Relaxed structures from a DFT study of interstitial F at the Σ7 (321)[-111] symmetric tilt grain boundary in CsCl-type NiAl

They can include metastable forms and reference structures, such as a clean host or a free molecule. Learned potentials proposed many of the starting structures, and made any amorphous part.

A periodic cell (Al102FNi102), relaxed in r2SCAN with the first 30 atoms held:
205
Lattice="8.267 -6.1864 0 6.6136 6.1864 0 0 0 26.4882" pbc="T T T"
Ni 4.889 -1.065 0.619
Ni 9.85 -1.065 0.619
Al 2.415 -1.02 0.623
Al 7.375 -1.02 0.623
Al 12.336 -1.02 0.623
Ni 6.543 5.121 0.619
Al 7.396 -4.945 1.087
Al 4.09 1.241 1.087
Al 9.05 1.241 1.087
Ni 1.607 1.285 1.193
Ni 6.567 1.285 1.193
Ni 11.527 1.285 1.193
Al 2.444 1.019 24.663
Al 7.404 1.019 24.663
Al 12.364 1.019 24.663
Ni 3.351 -1.249 24.97
Al 5.839 -1.201 24.968
Ni 8.311 -1.249 24.97
Al 10.8 -1.201 24.968
Ni 13.272 -1.249 24.97
Al 7.493 4.985 24.968
Ni 8.145 -5.233 25.117
Ni 4.839 0.953 25.117
Ni 9.799 0.953 25.117
Ni 6.596 -3.211 26.038
Al 9.125 -3.242 26.006
Al 5.818 2.944 26.006
Al 10.779 2.944 26.006
Ni 3.29 2.975 26.038
Ni 8.25 2.975 26.038
Ni 6.43 -2.784 2.057
Ni 11.389 -2.781 2.06
Al 3.993 -2.747 2.132
Al 8.953 -2.746 2.124
Al 5.651 3.441 2.135
Ni 8.085 3.403 2.07
Al 0.769 -0.508 2.791
Ni 3.264 -0.477 2.773
Al 5.729 -0.505 2.791
Ni 8.225 -0.471 2.771
Al 10.688 -0.5 2.789
Ni 13.184 -0.469 2.764
Ni 8.145 -4.517 3.509
Al 2.369 1.669 3.539
Ni 4.834 1.668 3.515
Ni 9.8 1.674 3.525
Al 12.29 1.672 3.541
Al 7.332 1.669 3.552
Ni 4.886 -2.303 4.345
Al 7.345 -2.292 4.3
Ni 9.834 -2.291 4.333
Al 12.304 -2.288 4.301
Al 9 3.894 4.32
Ni 6.534 3.887 4.36
Ni 1.576 -0.085 5.059
Al 4.053 -0.094 5.08
Ni 6.537 -0.097 5.063
Al 9.015 -0.079 5.081
Ni 11.497 -0.074 5.056
Al 13.971 -0.086 5.063
Ni 6.527 -4.064 5.829
Al 9.005 -4.071 5.826
Ni 3.217 2.116 5.823
Al 5.694 2.098 5.828
Ni 8.18 2.125 5.858
Al 10.658 2.119 5.857
Ni 3.239 -1.86 6.619
Al 5.718 -1.867 6.621
Ni 8.207 -1.877 6.586
Al 10.679 -1.847 6.58
Ni 4.908 4.316 6.588
Al 7.382 4.338 6.635
Ni 8.142 -5.826 7.33
Al 7.342 0.336 7.33
Al 2.373 0.352 7.33
Al 12.301 0.359 7.333
Ni 4.849 0.318 7.378
Ni 9.809 0.348 7.386
Al 7.355 -3.627 8.125
Ni 9.848 -3.57 8.138
Al 4.054 2.537 8.089
Ni 6.525 2.55 8.121
Al 9.014 2.565 8.138
Ni 4.891 -3.594 8.197
Ni 11.567 -1.461 8.816
Ni 6.619 -1.437 8.892
Al 9.058 -1.394 8.934
Al 5.76 4.773 8.903
Al 4.097 -1.403 8.959
Ni 8.283 4.781 8.963
Al 8.982 -5.367 9.535
Al 5.674 0.705 9.619
Al 10.63 0.734 9.619
Ni 3.151 0.8 9.574
Ni 8.099 0.766 9.587
Ni 13.065 0.753 9.613
Ni 4.895 2.966 10.326
Ni 8.22 -3.121 10.397
Al 7.402 3.029 10.41
Ni 9.892 3.006 10.405
Al 10.675 -3.088 10.467
Al 5.74 -3.042 10.502
Ni 6.855 5.27 11.077
Al 12.225 -1.02 11.153
Al 7.474 -1.013 11.42
Al 2.579 -1.039 11.455
Al 7.41 -4.951 11.726
Ni 1.578 1.201 11.712
Al 4.077 1.197 11.717
Ni 6.565 1.241 11.726
Al 9.049 1.205 11.735
Ni 11.549 1.245 11.742
Ni 5.09 -0.937 12.001
Ni 10.017 -0.948 12.046
F 13.498 -1.213 12.502
Ni 11.474 -3.073 12.812
Al 4.073 -2.964 12.779
Ni 6.613 -2.96 12.824
Al 9.033 -2.966 12.767
Al 5.744 3.201 12.75
Ni 8.206 3.244 12.788
Ni 8.337 -5.057 13.921
Al 2.532 1.008 13.876
Al 7.514 1.009 13.868
Ni 10.013 1.041 13.886
Ni 5.024 1.083 13.877
Al 12.475 1.062 13.925
Ni 3.349 -1.282 14.423
Al 10.808 -1.259 14.393
Al 5.831 -1.234 14.382
Al 7.498 4.963 14.435
Ni 8.316 -1.284 14.456
Ni 13.278 -1.249 14.766
Ni 3.511 2.791 15.346
Ni 8.475 2.768 15.312
Ni 6.808 -3.368 15.364
Al 9.256 -3.412 15.413
Al 10.897 2.748 15.405
Al 5.949 2.76 15.396
Ni 6.669 0.496 16.032
Ni 1.728 0.512 16.063
Al 4.205 0.506 16.055
Al 9.164 0.505 16.061
Ni 11.626 0.475 16.077
Al 14.139 0.547 16.109
Al 2.595 -1.666 16.806
Ni 5.091 -1.667 16.797
Ni 10.043 -1.661 16.825
Al 7.559 -1.645 16.831
Ni 6.74 4.521 16.839
Al 12.501 -1.679 16.921
Al 5.891 -3.883 17.597
Ni 8.362 -3.861 17.642
Al 2.591 2.3 17.602
Ni 5.061 2.289 17.634
Al 7.552 2.298 17.578
Ni 10.016 2.296 17.624
Ni 3.403 0.086 18.328
Ni 8.358 0.099 18.341
Al 0.923 0.098 18.366
Al 5.882 0.086 18.353
Al 10.836 0.092 18.378
Ni 13.318 0.108 18.371
Al 4.229 -2.107 19.121
Ni 6.709 -2.115 19.129
Al 9.189 -2.098 19.142
Al 5.884 4.08 19.144
Ni 8.358 4.069 19.11
Ni 11.658 -2.125 19.165
Al 7.516 -4.319 19.913
Ni 9.984 -4.305 19.883
Al 4.207 1.85 19.904
Ni 6.678 1.872 19.868
Al 9.168 1.861 19.898
Ni 11.642 1.878 19.88
Al 2.597 -0.348 20.603
Al 7.556 -0.344 20.61
Al 12.516 -0.344 20.623
Ni 5.091 -0.341 20.655
Ni 10.05 -0.333 20.673
Ni 6.744 5.859 20.663
Al 5.873 -2.553 21.41
Al 10.83 -2.556 21.426
Al 7.527 3.633 21.402
Ni 10.008 3.594 21.444
Ni 8.353 -2.587 21.463
Ni 5.045 3.59 21.454
Ni 6.616 -4.754 22.18
Al 9.136 -4.788 22.234
Ni 3.308 1.427 22.175
Al 5.829 1.397 22.225
Ni 8.269 1.435 22.166
Al 10.789 1.402 22.23
Ni 1.84 -0.778 22.849
Ni 6.801 -0.775 22.853
Ni 11.761 -0.772 22.859
Al 4.261 -0.726 22.884
Al 9.221 -0.715 22.893
Al 5.917 5.462 22.886
Al 7.48 -3.125 23.741
Ni 4.996 -3.028 23.667
Ni 9.954 -3.029 23.672
Al 4.175 3.059 23.739
Al 9.134 3.062 23.735
Ni 6.65 3.16 23.662

A periodic cell (Al102FNi102), relaxed in r2SCAN with the first 30 atoms held:
205
Lattice="8.267 -6.1864 0 6.6136 6.1864 0 0 0 26.4882" pbc="T T T"
Ni 4.889 -1.065 0.619
Ni 9.85 -1.065 0.619
Al 2.415 -1.02 0.623
Al 7.375 -1.02 0.623
Al 12.336 -1.02 0.623
Ni 6.543 5.121 0.619
Al 7.396 -4.945 1.087
Al 4.09 1.241 1.087
Al 9.05 1.241 1.087
Ni 1.607 1.285 1.193
Ni 6.567 1.285 1.193
Ni 11.527 1.285 1.193
Al 2.444 1.019 24.663
Al 7.404 1.019 24.663
Al 12.364 1.019 24.663
Ni 3.351 -1.249 24.97
Al 5.839 -1.201 24.968
Ni 8.311 -1.249 24.97
Al 10.8 -1.201 24.968
Ni 13.272 -1.249 24.97
Al 7.493 4.985 24.968
Ni 8.145 -5.233 25.117
Ni 4.839 0.953 25.117
Ni 9.799 0.953 25.117
Ni 6.596 -3.211 26.038
Al 9.125 -3.242 26.006
Al 5.818 2.944 26.006
Al 10.779 2.944 26.006
Ni 3.29 2.975 26.038
Ni 8.25 2.975 26.038
Ni 6.431 -2.782 2.06
Ni 11.391 -2.781 2.064
Al 3.995 -2.744 2.132
Al 8.956 -2.744 2.127
Al 5.651 3.443 2.135
Ni 8.086 3.406 2.068
Al 0.77 -0.503 2.793
Ni 3.265 -0.473 2.776
Al 5.729 -0.501 2.79
Ni 8.225 -0.468 2.771
Al 10.69 -0.5 2.791
Ni 13.185 -0.467 2.768
Ni 8.148 -4.512 3.514
Al 2.373 1.673 3.548
Ni 4.838 1.673 3.519
Al 7.333 1.674 3.55
Ni 9.802 1.677 3.523
Al 12.292 1.675 3.545
Ni 4.887 -2.294 4.347
Al 7.347 -2.286 4.301
Ni 9.838 -2.292 4.341
Al 12.306 -2.285 4.308
Al 9.002 3.9 4.316
Ni 6.535 3.893 4.358
Ni 1.58 -0.081 5.064
Al 4.056 -0.083 5.085
Ni 6.54 -0.087 5.059
Al 9.017 -0.078 5.079
Ni 11.5 -0.072 5.061
Al 13.974 -0.079 5.072
Ni 6.533 -4.052 5.833
Al 9.01 -4.068 5.837
Ni 3.226 2.125 5.845
Al 5.699 2.111 5.836
Ni 8.188 2.128 5.848
Al 10.664 2.125 5.854
Ni 3.244 -1.856 6.613
Al 5.72 -1.85 6.622
Ni 8.207 -1.87 6.586
Al 10.681 -1.846 6.592
Ni 4.908 4.324 6.597
Al 7.382 4.343 6.63
Al 2.378 0.359 7.339
Al 7.341 0.351 7.327
Al 12.304 0.371 7.335
Ni 8.15 -5.823 7.351
Ni 4.85 0.348 7.389
Ni 9.811 0.352 7.379
Al 7.36 -3.618 8.133
Al 4.065 2.562 8.136
Ni 6.529 2.575 8.134
Al 9.018 2.564 8.13
Ni 4.887 -3.574 8.195
Ni 9.851 -3.574 8.157
Ni 11.562 -1.436 8.826
Ni 6.619 -1.417 8.888
Al 9.06 -1.39 8.93
Al 5.759 4.797 8.919
Ni 8.274 4.77 8.938
Al 4.099 -1.377 8.953
Al 8.977 -5.401 9.567
Al 5.672 0.741 9.627
Al 10.622 0.735 9.614
Ni 3.139 0.805 9.59
Ni 8.097 0.76 9.583
Ni 13.053 0.779 9.616
Ni 8.244 -3.11 10.398
Al 7.421 3.019 10.396
Ni 4.943 3.074 10.431
Ni 9.877 3.057 10.39
Al 10.697 -3.065 10.469
Al 5.752 -3.013 10.488
Al 12.291 -1.005 11.201
Ni 6.79 5.164 11.187
Al 2.563 -1.006 11.428
Al 7.48 -1.004 11.419
Al 7.436 -4.946 11.702
Ni 1.588 1.224 11.717
Al 4.091 1.221 11.718
Ni 6.571 1.248 11.735
Al 9.041 1.232 11.726
Ni 11.477 1.348 11.687
Ni 5.098 -0.929 11.961
Ni 10.025 -0.919 11.969
Ni 6.633 -2.994 12.81
Ni 11.597 -2.974 12.792
Al 4.066 -2.924 12.779
Al 9.081 -2.922 12.757
F 13.179 -0.358 12.794
Al 5.782 3.271 12.756
Ni 8.225 3.276 12.751
Ni 8.396 -4.948 13.921
Al 2.555 1.032 13.864
Al 7.513 1.018 13.866
Ni 10.013 1.033 13.871
Ni 5.033 1.059 13.87
Al 12.431 1.109 13.896
Ni 3.334 -1.277 14.435
Al 5.821 -1.252 14.363
Al 10.763 -1.271 14.394
Al 7.467 4.97 14.372
Ni 8.292 -1.287 14.455
Ni 13.247 -1.425 14.705
Ni 8.455 2.781 15.297
Ni 6.793 -3.399 15.357
Al 9.247 -3.391 15.434
Al 5.934 2.708 15.408
Al 10.868 2.744 15.406
Ni 3.472 2.754 15.362
Ni 1.718 0.512 16.032
Ni 6.667 0.459 16.026
Ni 11.631 0.454 16.035
Al 4.201 0.49 16.054
Al 9.157 0.505 16.052
Al 14.121 0.5 16.054
Al 2.581 -1.667 16.802
Ni 5.084 -1.685 16.79
Al 7.55 -1.666 16.832
Ni 10.038 -1.656 16.834
Ni 6.733 4.505 16.8
Al 12.495 -1.698 16.907
Al 5.881 -3.902 17.587
Ni 8.344 -3.892 17.632
Al 2.577 2.287 17.607
Ni 5.046 2.27 17.642
Al 7.543 2.286 17.573
Ni 10.004 2.293 17.62
Al 0.915 0.081 18.346
Ni 3.396 0.077 18.329
Ni 8.356 0.087 18.333
Ni 13.319 0.094 18.348
Al 5.877 0.071 18.35
Al 10.837 0.089 18.366
Al 4.223 -2.116 19.118
Ni 6.7 -2.131 19.127
Al 9.181 -2.114 19.135
Al 5.882 4.07 19.129
Ni 8.355 4.061 19.106
Ni 11.656 -2.131 19.158
Al 7.51 -4.334 19.905
Ni 9.975 -4.321 19.88
Al 4.2 1.841 19.906
Ni 6.672 1.861 19.865
Al 9.163 1.851 19.894
Ni 11.636 1.869 19.877
Al 2.593 -0.358 20.6
Al 7.554 -0.355 20.604
Al 12.516 -0.352 20.612
Ni 5.089 -0.351 20.655
Ni 10.05 -0.342 20.664
Ni 6.743 5.847 20.655
Al 5.87 -2.563 21.409
Al 10.827 -2.565 21.419
Ni 5.043 3.585 21.447
Al 7.524 3.624 21.397
Ni 10.005 3.586 21.443
Ni 8.349 -2.599 21.456
Ni 6.614 -4.762 22.176
Al 9.133 -4.796 22.232
Ni 3.304 1.419 22.175
Al 5.827 1.391 22.224
Ni 8.266 1.427 22.164
Al 10.786 1.395 22.228
Ni 1.838 -0.787 22.846
Ni 6.799 -0.782 22.85
Ni 11.759 -0.78 22.853
Al 4.26 -0.732 22.882
Al 9.22 -0.725 22.887
Al 5.915 5.454 22.882
Al 7.479 -3.128 23.739
Ni 4.994 -3.031 23.667
Ni 9.954 -3.032 23.67
Al 4.174 3.057 23.736
Al 9.133 3.058 23.734
Ni 6.649 3.158 23.66

A periodic cell (Al102FNi102), relaxed in r2SCAN with the first 30 atoms held:
205
Lattice="8.267 -6.1864 0 6.6136 6.1864 0 0 0 26.4882" pbc="T T T"
Ni 4.889 -1.065 0.619
Ni 9.85 -1.065 0.619
Al 2.415 -1.02 0.623
Al 7.375 -1.02 0.623
Al 12.336 -1.02 0.623
Ni 6.543 5.121 0.619
Al 7.396 -4.945 1.087
Al 4.09 1.241 1.087
Al 9.05 1.241 1.087
Ni 1.607 1.285 1.193
Ni 6.567 1.285 1.193
Ni 11.527 1.285 1.193
Al 2.444 1.019 24.663
Al 7.404 1.019 24.663
Al 12.364 1.019 24.663
Ni 3.351 -1.249 24.97
Al 5.839 -1.201 24.968
Ni 8.311 -1.249 24.97
Al 10.8 -1.201 24.968
Ni 13.272 -1.249 24.97
Al 7.493 4.985 24.968
Ni 8.145 -5.233 25.117
Ni 4.839 0.953 25.117
Ni 9.799 0.953 25.117
Ni 6.596 -3.211 26.038
Al 9.125 -3.242 26.006
Al 5.818 2.944 26.006
Al 10.779 2.944 26.006
Ni 3.29 2.975 26.038
Ni 8.25 2.975 26.038
Ni 6.435 -2.776 2.058
Ni 11.394 -2.78 2.058
Al 4.001 -2.74 2.129
Al 8.959 -2.741 2.123
Al 5.656 3.444 2.129
Ni 8.091 3.407 2.065
Al 0.776 -0.5 2.788
Ni 3.272 -0.467 2.768
Al 5.736 -0.496 2.79
Ni 8.232 -0.463 2.765
Al 10.695 -0.497 2.781
Ni 13.192 -0.464 2.76
Ni 8.153 -4.506 3.507
Al 2.379 1.677 3.536
Ni 4.847 1.677 3.516
Al 7.341 1.678 3.545
Ni 9.81 1.678 3.508
Al 12.3 1.681 3.533
Ni 4.892 -2.287 4.343
Al 7.356 -2.274 4.295
Ni 9.847 -2.28 4.331
Al 12.315 -2.278 4.29
Ni 6.543 3.898 4.349
Al 9.01 3.905 4.306
Ni 11.509 -0.066 5.035
Ni 1.592 -0.071 5.054
Al 4.069 -0.077 5.076
Ni 6.553 -0.07 5.062
Al 9.029 -0.066 5.07
Al 13.988 -0.072 5.058
Al 9.025 -4.056 5.819
Ni 6.542 -4.045 5.815
Ni 3.24 2.135 5.818
Al 5.72 2.122 5.839
Ni 8.196 2.135 5.841
Al 10.673 2.125 5.833
Ni 3.266 -1.862 6.595
Al 5.746 -1.836 6.606
Ni 8.235 -1.845 6.575
Al 10.704 -1.829 6.583
Ni 4.919 4.331 6.564
Al 7.399 4.348 6.612
Ni 8.169 -5.809 7.337
Al 2.405 0.366 7.317
Al 7.363 0.365 7.333
Al 12.316 0.373 7.294
Ni 4.88 0.354 7.375
Ni 9.827 0.357 7.373
Ni 4.912 -3.573 8.148
Al 7.398 -3.583 8.083
Ni 9.881 -3.559 8.124
Al 4.086 2.567 8.084
Al 9.037 2.574 8.114
Ni 6.564 2.591 8.179
Ni 11.627 -1.42 8.842
Al 4.127 -1.39 8.906
Ni 6.658 -1.416 8.887
Al 9.083 -1.383 8.935
Al 5.774 4.803 8.855
Ni 8.3 4.781 8.909
Al 9.031 -5.393 9.54
Ni 13.083 0.905 9.5
Al 5.707 0.706 9.634
Al 10.665 0.747 9.597
Ni 3.194 0.828 9.561
Ni 8.133 0.808 9.585
Ni 4.927 2.966 10.326
Ni 8.232 -3.18 10.379
Al 10.712 -3.042 10.433
Ni 9.918 3 10.355
Al 5.767 -3.006 10.487
Al 7.447 3.168 10.494
Al 12.196 -1.021 11.215
Al 2.707 -1.01 11.297
Al 7.524 -1.001 11.406
F 13.956 -0.732 11.56
Al 7.445 -5.022 11.724
Al 4.128 1.237 11.73
Al 9.075 1.223 11.72
Ni 1.661 1.321 11.66
Ni 6.601 1.321 11.722
Ni 11.573 1.277 11.704
Ni 5.173 -0.895 12.046
Ni 10.021 -0.897 12.118
Ni 7.466 5.431 12.613
Al 4.151 -2.946 12.745
Ni 6.67 -2.983 12.818
Al 9.103 -2.955 12.765
Ni 11.661 -2.93 12.783
Al 5.833 3.303 12.823
Ni 8.337 3.156 12.888
Al 2.487 0.943 13.834
Ni 8.294 -5.032 13.936
Al 7.5 0.982 13.866
Al 12.461 0.989 13.879
Ni 5.016 1.063 13.89
Ni 9.992 1.076 13.889
Ni 3.306 -1.334 14.374
Al 5.819 -1.267 14.407
Ni 8.312 -1.315 14.437
Al 10.813 -1.265 14.415
Ni 13.274 -1.339 14.601
Al 7.479 4.846 14.729
Ni 3.46 2.728 15.341
Ni 6.769 -3.421 15.363
Al 9.224 -3.431 15.426
Al 5.899 2.695 15.45
Ni 8.446 2.692 15.401
Al 10.871 2.738 15.4
Ni 6.665 0.453 16.044
Ni 1.721 0.527 16.102
Al 4.185 0.459 16.051
Al 9.159 0.459 16.066
Ni 11.622 0.463 16.058
Al 14.111 0.486 16.101
Al 2.592 -1.691 16.84
Ni 5.096 -1.704 16.819
Al 7.551 -1.687 16.826
Ni 10.037 -1.691 16.825
Al 12.484 -1.705 16.871
Ni 6.688 4.464 16.929
Al 5.877 -3.918 17.601
Al 2.576 2.283 17.619
Al 7.533 2.251 17.624
Ni 10.005 2.27 17.636
Ni 8.344 -3.904 17.65
Ni 5.031 2.263 17.667
Ni 3.398 0.073 18.342
Ni 8.349 0.058 18.347
Al 0.911 0.071 18.386
Al 5.872 0.058 18.361
Al 10.828 0.065 18.371
Ni 13.303 0.068 18.369
Al 4.218 -2.129 19.131
Ni 6.703 -2.147 19.128
Al 9.179 -2.127 19.143
Ni 8.34 4.043 19.134
Ni 11.648 -2.143 19.155
Al 5.858 4.05 19.181
Al 7.501 -4.35 19.915
Ni 9.968 -4.327 19.9
Al 4.19 1.832 19.925
Ni 6.662 1.839 19.901
Al 9.155 1.833 19.907
Ni 11.626 1.852 19.878
Al 2.59 -0.366 20.612
Al 7.55 -0.37 20.614
Al 12.506 -0.364 20.625
Ni 5.084 -0.355 20.659
Ni 10.043 -0.356 20.669
Ni 6.74 5.842 20.682
Al 5.862 -2.573 21.409
Al 10.823 -2.571 21.426
Al 7.519 3.614 21.417
Ni 9.996 3.577 21.446
Ni 8.342 -2.61 21.456
Ni 5.036 3.572 21.47
Ni 6.607 -4.769 22.181
Al 9.126 -4.8 22.247
Ni 3.298 1.414 22.192
Al 5.818 1.378 22.247
Ni 8.26 1.414 22.181
Al 10.78 1.386 22.235
Ni 1.836 -0.788 22.854
Ni 6.795 -0.795 22.851
Ni 11.755 -0.785 22.859
Al 4.255 -0.745 22.882
Al 9.216 -0.737 22.888
Al 5.909 5.451 22.891
Al 7.475 -3.13 23.741
Ni 4.993 -3.034 23.668
Ni 9.95 -3.035 23.675
Al 4.169 3.056 23.745
Al 9.132 3.057 23.738
Ni 6.645 3.152 23.671

A periodic cell (Al102FNi102), relaxed in r2SCAN with the first 30 atoms held:
205
Lattice="8.267 -6.1864 0 6.6136 6.1864 0 0 0 26.4882" pbc="T T T"
Ni 4.889 -1.065 0.619
Ni 9.85 -1.065 0.619
Al 2.415 -1.02 0.623
Al 7.375 -1.02 0.623
Al 12.336 -1.02 0.623
Ni 6.543 5.121 0.619
Al 7.396 -4.945 1.087
Al 4.09 1.241 1.087
Al 9.05 1.241 1.087
Ni 1.607 1.285 1.193
Ni 6.567 1.285 1.193
Ni 11.527 1.285 1.193
Al 2.444 1.019 24.663
Al 7.404 1.019 24.663
Al 12.364 1.019 24.663
Ni 3.351 -1.249 24.97
Al 5.839 -1.201 24.968
Ni 8.311 -1.249 24.97
Al 10.8 -1.201 24.968
Ni 13.272 -1.249 24.97
Al 7.493 4.985 24.968
Ni 8.145 -5.233 25.117
Ni 4.839 0.953 25.117
Ni 9.799 0.953 25.117
Ni 6.596 -3.211 26.038
Al 9.125 -3.242 26.006
Al 5.818 2.944 26.006
Al 10.779 2.944 26.006
Ni 3.29 2.975 26.038
Ni 8.25 2.975 26.038
Ni 6.435 -2.784 2.056
Ni 11.394 -2.784 2.061
Al 4 -2.749 2.13
Al 8.961 -2.748 2.123
Al 5.657 3.435 2.131
Ni 8.09 3.4 2.067
Al 0.777 -0.514 2.788
Ni 3.27 -0.48 2.777
Al 5.736 -0.509 2.792
Ni 8.232 -0.475 2.767
Al 10.697 -0.505 2.785
Ni 13.191 -0.476 2.762
Ni 8.157 -4.523 3.501
Al 2.386 1.663 3.539
Ni 4.851 1.662 3.523
Al 7.345 1.66 3.549
Ni 9.815 1.666 3.521
Al 12.303 1.666 3.537
Ni 4.899 -2.311 4.343
Al 7.358 -2.299 4.296
Ni 9.851 -2.3 4.332
Al 12.319 -2.3 4.295
Ni 6.554 3.869 4.349
Al 9.017 3.884 4.315
Ni 11.518 -0.089 5.049
Ni 1.598 -0.1 5.052
Al 4.076 -0.102 5.085
Ni 6.558 -0.104 5.066
Al 9.032 -0.091 5.069
Al 13.99 -0.099 5.051
Ni 6.553 -4.078 5.826
Al 9.03 -4.083 5.806
Ni 3.252 2.108 5.834
Al 5.724 2.089 5.844
Al 10.686 2.108 5.848
Ni 8.209 2.108 5.851
Ni 3.261 -1.883 6.612
Al 5.74 -1.876 6.615
Ni 8.233 -1.887 6.573
Al 10.708 -1.857 6.587
Ni 4.915 4.305 6.562
Al 7.402 4.314 6.62
Ni 8.18 -5.834 7.301
Al 2.408 0.325 7.322
Al 7.371 0.326 7.341
Ni 9.835 0.342 7.35
Al 12.327 0.341 7.327
Ni 4.879 0.312 7.394
Al 7.389 -3.641 8.118
Ni 9.882 -3.612 8.091
Al 4.099 2.532 8.121
Al 9.049 2.537 8.146
Ni 4.924 -3.612 8.19
Ni 6.572 2.539 8.153
Al 5.76 4.757 8.825
Ni 6.63 -1.459 8.875
Ni 11.565 -1.462 8.864
Al 9.084 -1.428 8.894
Ni 8.289 4.74 8.933
Al 4.122 -1.431 8.968
Al 9.015 -5.38 9.515
Ni 3.177 0.742 9.577
Al 5.709 0.7 9.637
Ni 8.15 0.709 9.62
Al 10.674 0.731 9.58
Ni 13.115 0.741 9.597
Al 10.76 -3.188 10.385
Ni 8.276 -3.128 10.407
Ni 5.009 3.032 10.413
Al 7.482 3.016 10.445
Ni 9.933 2.982 10.431
Al 5.786 -3.098 10.491
Ni 6.645 5.276 10.941
Ni 9.97 -1.053 11.24
Al 12.385 -1.043 11.248
Al 2.541 -1.056 11.425
Al 7.443 -1.032 11.361
Al 7.421 -4.981 11.737
Ni 1.583 1.209 11.707
Al 4.088 1.187 11.717
Ni 6.611 1.241 11.748
Ni 11.547 1.168 11.735
Al 9.104 1.113 11.762
Ni 5.109 -0.948 11.929
Ni 11.606 -2.921 12.735
Al 9.135 -2.844 12.72
Al 5.712 3.169 12.746
Al 4.203 -2.984 12.753
Ni 6.711 -2.947 12.823
Ni 8.46 3.097 12.821
F 6.51 4.8 13.061
Ni 8.338 -4.885 13.923
Al 7.507 1.045 13.904
Al 12.482 1.023 13.906
Al 2.526 1.059 13.855
Ni 5.025 1.057 13.877
Ni 10.011 1.098 13.929
Ni 3.343 -1.28 14.335
Al 10.757 -1.198 14.311
Al 5.832 -1.23 14.357
Ni 8.302 -1.254 14.514
Al 7.558 5.021 14.563
Ni 13.115 -1.322 14.729
Ni 3.446 2.791 15.338
Ni 8.407 2.833 15.34
Ni 6.759 -3.362 15.37
Al 9.223 -3.336 15.419
Al 5.89 2.729 15.435
Al 10.857 2.785 15.402
Al 4.174 0.516 16.044
Ni 6.636 0.482 16.053
Al 9.13 0.542 16.074
Ni 11.591 0.509 16.072
Al 14.098 0.541 16.068
Ni 1.699 0.604 16.058
Ni 5.068 -1.651 16.797
Al 2.578 -1.622 16.813
Ni 10.015 -1.616 16.833
Ni 6.698 4.532 16.804
Al 12.458 -1.665 16.921
Al 7.528 -1.64 16.853
Al 5.859 -3.87 17.597
Ni 8.326 -3.854 17.64
Al 2.558 2.333 17.611
Al 7.515 2.311 17.592
Ni 9.981 2.333 17.623
Ni 5.017 2.294 17.657
Ni 3.377 0.116 18.327
Ni 8.332 0.112 18.347
Al 0.894 0.11 18.354
Al 5.855 0.095 18.365
Al 10.814 0.118 18.38
Ni 13.297 0.121 18.353
Al 4.207 -2.088 19.125
Ni 6.688 -2.111 19.141
Al 9.168 -2.086 19.144
Al 5.862 4.094 19.14
Ni 8.335 4.087 19.103
Ni 11.637 -2.108 19.168
Al 7.496 -4.314 19.911
Ni 9.961 -4.297 19.886
Al 4.186 1.863 19.915
Ni 6.66 1.881 19.88
Al 9.15 1.877 19.9
Ni 11.621 1.896 19.882
Al 2.58 -0.338 20.602
Al 7.543 -0.336 20.614
Al 12.503 -0.332 20.617
Ni 5.077 -0.332 20.664
Ni 10.036 -0.322 20.671
Ni 6.73 5.867 20.662
Al 5.861 -2.546 21.417
Al 10.818 -2.546 21.427
Al 7.517 3.643 21.401
Ni 8.341 -2.584 21.462
Ni 5.036 3.601 21.455
Ni 9.998 3.605 21.452
Al 9.125 -4.783 22.235
Ni 6.606 -4.748 22.179
Ni 3.296 1.434 22.179
Al 5.819 1.404 22.231
Ni 8.259 1.441 22.168
Al 10.779 1.409 22.23
Ni 1.835 -0.772 22.851
Ni 6.795 -0.769 22.856
Ni 11.756 -0.764 22.859
Al 4.255 -0.718 22.889
Al 9.216 -0.711 22.893
Al 5.91 5.468 22.887
Al 7.475 -3.123 23.742
Ni 4.991 -3.027 23.671
Ni 9.949 -3.027 23.672
Al 4.17 3.064 23.739
Al 9.129 3.065 23.737
Ni 6.645 3.163 23.662
